Relaxed surfaces of Ge8Se7S (P-1)

Miller indices refer to the conventional cell with roughly a = 8.9 Å, b = 8.9 Å, c = 11.9 Å, alpha = 74.1°, beta = 73.8°, gamma = 62.0°. A slab's termination, or an adsorbate's site, needn't be the most stable one. Unless it was free, the lattice is the bulk crystal's, which may come from another functional.

A (001) slab (16 Ge, 2 S and 14 Se atoms), relaxed in r2SCAN+D4:
32
Lattice="8.8125 0 0 4.0509 7.8261 0 0 0 22.1185" pbc="T T F"
Ge 7.095 1.011 6.995
Ge 10.306 2.965 6.993
Ge 4.703 4.923 7.009
Ge 7.9 6.92 7.036
Se 0.785 0.518 7.182
Se 3.992 2.473 7.178
Se 7.203 4.462 7.21
Se 10.404 6.407 7.204
S 7.608 7.403 9.367
Se 6.794 1.482 9.45
Se 10.013 3.457 9.457
Se 4.42 5.407 9.467
Ge 1.172 0.014 9.657
Ge 4.268 1.896 9.652
Ge 7.505 3.935 9.68
Ge 10.728 5.904 9.677
Ge 8.595 5.784 12.441
Ge 11.818 7.753 12.438
Ge 2.192 1.966 12.467
Ge 5.288 3.848 12.462
Se 5.259 0.406 12.662
Se 8.478 2.38 12.668
Se 6.091 6.281 12.651
S 2.903 4.285 12.751
Se 2.468 1.389 14.941
Se 5.675 3.344 14.936
Se 8.92 5.281 14.914
Se 12.121 7.227 14.909
Ge 4.966 0.898 15.125
Ge 8.177 2.851 15.124
Ge 2.611 4.769 15.082
Ge 5.808 6.765 15.11

A (001) slab (16 Ge, 2 S and 14 Se atoms), relaxed in r2SCAN+D4:
32
Lattice="8.8125 0 0 4.0509 7.8261 0 0 0 22.1715" pbc="T T F"
Ge 7.78 0.039 7.011
Ge 2.037 1.906 7.01
Ge 5.366 3.833 6.984
Ge 8.593 5.8 6.983
Se 5.249 0.433 7.174
Se 2.856 4.334 7.173
Se 6.085 6.284 7.177
S 8.477 2.349 7.336
Se 5.67 3.351 9.444
Se 8.885 5.303 9.442
Se 2.443 1.402 9.456
Se 12.097 7.272 9.456
Ge 4.944 0.913 9.653
Ge 8.172 2.855 9.673
Ge 2.572 4.825 9.65
Ge 5.784 6.781 9.657
Ge 7.098 1.019 12.518
Ge 10.309 2.976 12.514
Ge 4.709 4.932 12.521
Ge 7.921 6.902 12.499
Se 0.787 0.529 12.716
Se 3.996 2.485 12.716
Se 7.208 4.454 12.73
Se 10.423 6.406 12.728
S 7.616 7.408 14.836
Se 6.794 1.498 14.997
Se 10.008 3.473 14.994
Se 4.425 5.424 14.999
Ge 1.193 0.025 15.161
Ge 4.263 1.892 15.161
Ge 7.501 3.957 15.189
Ge 10.727 5.924 15.188

A (-112) slab (48 Ge, 6 S and 42 Se atoms), relaxed in r2SCAN+D4:
96
Lattice="14.7957 0 0 -3.8297 14.5619 0 0 0 22.9401" pbc="T T F"
Se 0.012 10.692 6.932
Se -0.978 14.353 6.928
Se 1.913 3.43 6.951
S 0.992 7.067 7.091
Se 4.462 6.047 7.213
Se 3.503 9.67 7.214
Se 2.548 13.34 7.246
Se 5.431 2.381 7.25
Ge -1.363 6.439 7.413
Ge -2.472 10.067 7.425
Ge -0.535 2.684 7.511
Ge -3.47 13.782 7.51
Ge 3.215 1.813 8.433
Ge 9.242 3.415 8.39
Ge 6.148 4.538 8.381
Ge 2.264 5.485 8.44
Ge 8.275 7.044 8.398
Ge 5.19 8.179 8.389
Ge 1.312 9.071 8.433
Ge 7.318 10.668 8.404
Ge 4.221 11.81 8.391
Ge 0.336 12.75 8.421
Ge 6.363 14.324 8.399
Ge 7.107 0.894 8.45
Se 11.294 1.994 8.725
Se 10.331 5.643 8.699
Se 9.368 9.275 8.713
Se 8.409 12.912 8.721
S 0.19 1.022 9.146
Se -0.757 4.642 9.137
Se -1.741 8.307 9.124
Se -2.698 11.961 9.133
S 5.798 0.551 10.46
Se 4.753 4.149 10.457
Se 3.79 7.815 10.478
Se 2.815 11.459 10.472
Ge 13.215 0.559 10.754
Ge 12.194 4.181 10.843
Se 8.398 3.18 10.881
Se 7.431 6.819 10.901
Ge 11.224 7.813 10.857
Se 6.471 10.46 10.902
Ge 10.272 11.463 10.852
Se 5.522 14.105 10.886
Ge 1.532 3.341 10.987
Ge 0.577 7.045 11.044
Ge -0.335 10.533 11.033
Ge -1.335 14.224 10.98
Ge 6.043 2.481 11.896
Ge 3.125 13.554 11.907
Se 13.985 2.706 12.039
Ge 5.088 6.184 11.953
Ge 4.126 9.863 11.96
Se 11.115 13.627 12.038
Ge 10.192 1.712 12.083
Ge 9.221 5.344 12.097
Se 13.018 6.346 12.06
Se 12.064 9.982 12.054
Ge 7.314 12.624 12.088
Ge 8.201 8.967 12.186
Se 2.83 1.71 12.462
Se 1.867 5.376 12.483
S 0.822 8.974 12.48
Se -0.025 12.628 12.468
Se 8.361 1.218 13.816
Se 7.377 4.883 13.803
S 6.43 8.504 13.794
Se 5.489 12.126 13.808
Se 12.048 0.25 14.227
Se 11.085 3.882 14.241
Se 10.122 7.531 14.216
Se 9.177 11.175 14.219
Ge 5.308 0.454 14.507
Ge 13.141 2.482 14.543
Ge 4.356 4.04 14.5
Ge 12.173 6.111 14.55
Ge 3.405 7.712 14.507
Ge -0.487 8.631 14.49
Ge 11.223 9.763 14.541
Ge 2.455 11.337 14.519
Ge -1.431 12.277 14.549
Ge 10.268 13.42 14.536
Ge 1.43 1.346 14.551
Ge 0.473 4.987 14.559
Ge 7.155 6.841 15.429
Ge 6.26 10.306 15.43
Ge 7.983 3.086 15.527
Ge 5.262 14.02 15.515
Se 2.158 3.479 15.727
Se 1.189 7.144 15.69
Se 0.242 10.747 15.695
Se -0.713 14.417 15.726
S 5.628 2.459 15.849
Se 4.707 6.096 15.989
Se 3.769 9.734 16.012
Se 2.778 13.396 16.008
